Relaxed structures from a DFT study of CHCHCC adsorbed on Mo(321)

They can include metastable forms and reference structures, such as a clean host or a free molecule. Learned potentials proposed many of the starting structures, and made any amorphous part.

A slab (C4H2Mo66), relaxed in rev-vdW-DF2 with the first 30 atoms held:
72
Lattice="9.9571 0 0 -1.9914 11.1768 0 0 0 25" pbc="T T F"
Mo 0 0 6
Mo 7.966 1.863 6
Mo 5.974 3.726 6
Mo 3.983 5.588 6
Mo 1.991 7.451 6
Mo 0 9.314 6
Mo 2.987 0.532 6.841
Mo 0.996 2.395 6.841
Mo 8.961 4.258 6.841
Mo 6.97 6.121 6.841
Mo 4.978 7.983 6.841
Mo 2.987 9.846 6.841
Mo 5.974 1.065 7.683
Mo 3.983 2.927 7.683
Mo 1.991 4.79 7.683
Mo 0 6.653 7.683
Mo 7.966 8.516 7.683
Mo 5.974 10.379 7.683
Mo 8.961 1.597 8.525
Mo 6.97 3.46 8.525
Mo 4.978 5.322 8.525
Mo 2.987 7.185 8.525
Mo 0.996 9.048 8.525
Mo -0.996 10.911 8.525
Mo 3.983 0.266 9.366
Mo 1.991 2.129 9.366
Mo 0 3.992 9.366
Mo 7.966 5.854 9.366
Mo 5.974 7.717 9.366
Mo 3.983 9.58 9.366
Mo 6.993 0.784 10.219
Mo 4.997 2.656 10.217
Mo 3.003 4.518 10.219
Mo 0.994 6.396 10.169
Mo -0.981 8.241 10.197
Mo 6.995 10.111 10.217
Mo 4.044 6.89 11.048
Mo 0.042 1.302 11.076
Mo 8.005 3.162 11.075
Mo 6.016 5.046 11.073
Mo 2.024 8.751 11.07
Mo 0.038 10.605 11.078
Mo 3.017 1.827 11.914
Mo 1.01 3.706 11.921
Mo -0.964 5.583 11.883
Mo 7.04 7.464 11.893
Mo 5.012 9.272 11.919
Mo 3.021 11.153 11.911
Mo 2.033 6.113 12.649
Mo 7.975 0.522 12.767
Mo 5.999 2.372 12.775
Mo 4.056 4.205 12.787
Mo 0.037 7.965 12.848
Mo 7.981 9.841 12.784
Mo 0.967 1.063 13.497
Mo 8.961 2.909 13.505
Mo 6.981 4.826 13.479
Mo 2.965 8.578 13.489
Mo 0.965 10.411 13.512
Mo 4.922 6.635 13.571
Mo 3.947 1.547 14.24
Mo 2.049 3.529 14.236
Mo 5.939 9.001 14.247
Mo 3.961 10.889 14.229
Mo -0.091 5.321 14.282
Mo 7.835 7.185 14.275
C 3.288 5.565 14.409
C 1.974 5.802 14.861
C 0.151 7.492 15.036
C 1.131 6.655 15.673
H -0.467 8.042 15.788
H 1.152 6.552 16.766

A slab (C4H2Mo66), relaxed in rev-vdW-DF2 with the first 30 atoms held:
72
Lattice="9.9571 0 0 -1.9914 11.1768 0 0 0 25" pbc="T T F"
Mo 0 0 6
Mo 7.966 1.863 6
Mo 5.974 3.726 6
Mo 3.983 5.588 6
Mo 1.991 7.451 6
Mo 0 9.314 6
Mo 2.987 0.532 6.841
Mo 0.996 2.395 6.841
Mo 8.961 4.258 6.841
Mo 6.97 6.121 6.841
Mo 4.978 7.983 6.841
Mo 2.987 9.846 6.841
Mo 5.974 1.065 7.683
Mo 3.983 2.927 7.683
Mo 1.991 4.79 7.683
Mo 0 6.653 7.683
Mo 7.966 8.516 7.683
Mo 5.974 10.379 7.683
Mo 8.961 1.597 8.525
Mo 6.97 3.46 8.525
Mo 4.978 5.322 8.525
Mo 2.987 7.185 8.525
Mo 0.996 9.048 8.525
Mo -0.996 10.911 8.525
Mo 3.983 0.266 9.366
Mo 1.991 2.129 9.366
Mo 0 3.992 9.366
Mo 7.966 5.854 9.366
Mo 5.974 7.717 9.366
Mo 3.983 9.58 9.366
Mo 6.995 0.796 10.218
Mo 5.007 2.65 10.212
Mo 2.999 4.521 10.211
Mo 1.008 6.372 10.186
Mo -0.979 8.247 10.216
Mo 6.991 10.118 10.215
Mo 0.037 1.308 11.081
Mo 8.01 3.171 11.09
Mo 6.011 5.047 11.076
Mo 4.021 6.891 11.069
Mo 2.033 8.739 11.074
Mo 0.047 10.619 11.061
Mo 3.043 1.822 11.891
Mo 1.01 3.687 11.905
Mo -0.987 5.594 11.879
Mo 7.015 7.456 11.877
Mo 5.006 9.276 11.918
Mo 3.046 11.148 11.914
Mo 4.081 4.186 12.732
Mo 0.038 8.001 12.735
Mo 8.018 0.549 12.782
Mo 6.046 2.393 12.775
Mo 1.984 6.077 12.756
Mo 7.977 9.852 12.771
Mo 1.007 1.013 13.483
Mo 6.956 4.829 13.485
Mo 0.994 10.363 13.484
Mo 9.037 2.978 13.586
Mo 4.894 6.632 13.583
Mo 2.958 8.543 13.575
Mo 3.952 1.592 14.232
Mo 2.072 3.361 14.228
Mo 7.92 7.207 14.235
Mo 5.933 9.045 14.21
Mo 3.996 10.911 14.232
Mo -0.205 5.51 14.306
C 3.078 6.52 14.58
C 2.058 5.579 14.871
C 0.352 3.831 15.54
C 1.393 4.817 15.895
H -0.076 3.282 16.386
H 1.665 4.98 16.945

A slab (C4H2Mo66), relaxed in rev-vdW-DF2 with the first 30 atoms held:
72
Lattice="9.9571 0 0 -1.9914 11.1768 0 0 0 25" pbc="T T F"
Mo 0 0 6
Mo 7.966 1.863 6
Mo 5.974 3.726 6
Mo 3.983 5.588 6
Mo 1.991 7.451 6
Mo 0 9.314 6
Mo 2.987 0.532 6.841
Mo 0.996 2.395 6.841
Mo 8.961 4.258 6.841
Mo 6.97 6.121 6.841
Mo 4.978 7.983 6.841
Mo 2.987 9.846 6.841
Mo 5.974 1.065 7.683
Mo 3.983 2.927 7.683
Mo 1.991 4.79 7.683
Mo 0 6.653 7.683
Mo 7.966 8.516 7.683
Mo 5.974 10.379 7.683
Mo 8.961 1.597 8.525
Mo 6.97 3.46 8.525
Mo 4.978 5.322 8.525
Mo 2.987 7.185 8.525
Mo 0.996 9.048 8.525
Mo -0.996 10.911 8.525
Mo 3.983 0.266 9.366
Mo 1.991 2.129 9.366
Mo 0 3.992 9.366
Mo 7.966 5.854 9.366
Mo 5.974 7.717 9.366
Mo 3.983 9.58 9.366
Mo 6.986 0.789 10.213
Mo 4.991 2.648 10.202
Mo 3.004 4.525 10.218
Mo 1.016 6.38 10.208
Mo -0.972 8.243 10.225
Mo 6.99 10.11 10.207
Mo 0.041 1.301 11.07
Mo 7.996 3.159 11.053
Mo 6.014 5.036 11.068
Mo 4.027 6.901 11.071
Mo 2.029 8.758 11.086
Mo 0.054 10.621 11.077
Mo 1.003 3.708 11.85
Mo 3.007 1.851 11.925
Mo -0.965 5.563 11.896
Mo 7.029 7.439 11.881
Mo 5.013 9.282 11.922
Mo 3.017 11.161 11.927
Mo 4.018 4.217 12.737
Mo 7.984 0.513 12.758
Mo 5.991 2.383 12.773
Mo 1.97 6.117 12.758
Mo 0.016 7.984 12.768
Mo 7.983 9.845 12.769
Mo 0.975 1.066 13.493
Mo 8.964 2.93 13.481
Mo 6.989 4.774 13.459
Mo 4.96 6.632 13.528
Mo 0.979 10.396 13.502
Mo 2.959 8.561 13.619
Mo -0.07 5.275 14.236
Mo 7.923 7.169 14.199
Mo 5.998 9.03 14.214
Mo 3.973 10.928 14.243
Mo 3.982 1.68 14.328
Mo 1.925 3.47 14.277
C 3.085 6.714 14.523
C 3.434 5.332 14.686
C 3.516 3.097 15.848
C 3.304 4.5 15.868
H 3.345 2.603 16.822
H 2.948 4.994 16.785

A slab (C4H2Mo66), relaxed in rev-vdW-DF2 with the first 30 atoms held:
72
Lattice="9.9571 0 0 -1.9914 11.1768 0 0 0 25" pbc="T T F"
Mo 0 0 6
Mo 7.966 1.863 6
Mo 5.974 3.726 6
Mo 3.983 5.588 6
Mo 1.991 7.451 6
Mo 0 9.314 6
Mo 2.987 0.532 6.841
Mo 0.996 2.395 6.841
Mo 8.961 4.258 6.841
Mo 6.97 6.121 6.841
Mo 4.978 7.983 6.841
Mo 2.987 9.846 6.841
Mo 5.974 1.065 7.683
Mo 3.983 2.927 7.683
Mo 1.991 4.79 7.683
Mo 0 6.653 7.683
Mo 7.966 8.516 7.683
Mo 5.974 10.379 7.683
Mo 8.961 1.597 8.525
Mo 6.97 3.46 8.525
Mo 4.978 5.322 8.525
Mo 2.987 7.185 8.525
Mo 0.996 9.048 8.525
Mo -0.996 10.911 8.525
Mo 3.983 0.266 9.366
Mo 1.991 2.129 9.366
Mo 0 3.992 9.366
Mo 7.966 5.854 9.366
Mo 5.974 7.717 9.366
Mo 3.983 9.58 9.366
Mo 6.985 0.789 10.224
Mo 4.997 2.643 10.225
Mo 3.011 4.514 10.207
Mo 1.01 6.389 10.235
Mo -0.98 8.239 10.201
Mo 6.982 10.102 10.22
Mo 0.021 10.626 11.047
Mo 0.029 1.308 11.059
Mo 7.994 3.168 11.072
Mo 6.023 5.015 11.067
Mo 4.031 6.897 11.058
Mo 2.026 8.759 11.08
Mo 3.001 1.855 11.9
Mo 1.021 3.703 11.915
Mo -0.945 5.584 11.91
Mo 7.023 7.426 11.903
Mo 5.033 9.299 11.882
Mo 3.011 11.121 11.927
Mo 7.999 0.547 12.789
Mo 5.977 2.331 12.795
Mo 4.047 4.234 12.771
Mo 2.101 6.043 12.772
Mo 0.021 8.026 12.815
Mo 7.96 9.845 12.75
Mo 0.95 1.088 13.49
Mo 8.895 2.937 13.485
Mo 6.978 4.779 13.501
Mo 5.012 6.647 13.465
Mo 0.852 10.475 13.547
Mo 2.994 8.432 13.556
Mo 1.95 3.416 14.226
Mo 7.881 7.15 14.243
Mo 5.932 9.033 14.21
Mo 3.885 1.592 14.253
Mo 0.035 5.421 14.263
Mo 3.911 10.803 14.261
C 1.198 7.174 14.482
C 1.197 8.573 14.739
C 2.076 10.885 15.469
C 2.07 9.4 15.567
H 3.864 0.202 16.439
H 2.416 8.944 16.506
